Crystal record: LiCd2GaTe4 (I-42m)

This crystal was derived from CuHg2GaTe4 (I-42m; itself a constructed crystal) by replacing Cu by Li, then replacing Hg by Cd.

Structure relaxed by PBEsol in the program GPAW. Relaxed separately: the hybrid HSE06 (VASP) and the machine-learned potential PET-MAD-S 1.6.

Computing times, on virtual CPUs of a shared AMD EPYC server
Method | k-points | One run
PBEsol (GPAW) | 6×6×6 | 2.5 min on 2 CPUs
r2SCAN (VASP) | 6×6×6 | not given
TASK (GPAW) | 6×6×6 | 3.7 min on 6 CPUs
DD-r2SCANH (VASP) | 3×3×3 | not given
HSE06 (VASP) | 3×3×3 | not given
PET-MAD-S 1.6 | n/a | under 1 s on 1 CPU
One run is the wall time to compute the 8-atom cell from scratch, at fixed geometry with those k-points, plus any analysis of its bands, orbitals and charges, which differs between methods. One run of DD-r2SCANH (VASP) leaves out the run for its permittivity. Semilocal runs correct the energies, forces and stresses of HSE06 (VASP) for a coarse k-mesh, and a single run's time leaves them out.

Spin-orbit coupling is left out of the properties listed below, though the crystal holds Te. The HSE06 k-mesh is coarse, which can put its gap about 0.05 eV off.

Band gap (eV): PBEsol gives 1.28, HSE06 gives 2.07
Formation energy (eV/atom): PBEsol gives −0.480, HSE06 gives −0.667, PET-MAD-S 1.6 gives −0.677
Volume per atom (Å³): PBEsol gives 31.65, HSE06 gives 32.72, PET-MAD-S 1.6 gives 32.49
Bulk modulus (GPa): PBEsol gives 35, PET-MAD-S 1.6 gives 33
Harmonic-mean electron mass (m_e): HSE06 gives 0.154
Harmonic-mean hole mass (m_e): HSE06 gives 0.31

In PBEsol the gap is direct; the valence edge is mainly Te p; the conduction edge is mainly Te s and Cd s.

At 0 K, PBEsol finds no imaginary vibration at the zone centre.

The crystal is tetragonal (I-42m). Its primitive cell in POSCAR format:
LiCd2GaTe4
1.0
-3.2042 3.2042 6.1662
3.2042 -3.2042 6.1662
3.2042 3.2042 -6.1662
Li Ga Te Cd
1 1 4 2
Direct
0 0 0
0.5 0.5 0
0.8593 0.3749 0
0.6251 0.6251 0.4844
0.3749 0.8593 0
0.1407 0.1407 0.5156
0.25 0.75 0.5
0.75 0.25 0.5

Li has 4 Te at 2.75 Å; Cd has 4 Te at 2.80 Å; Ga has 4 Te at 2.63 Å.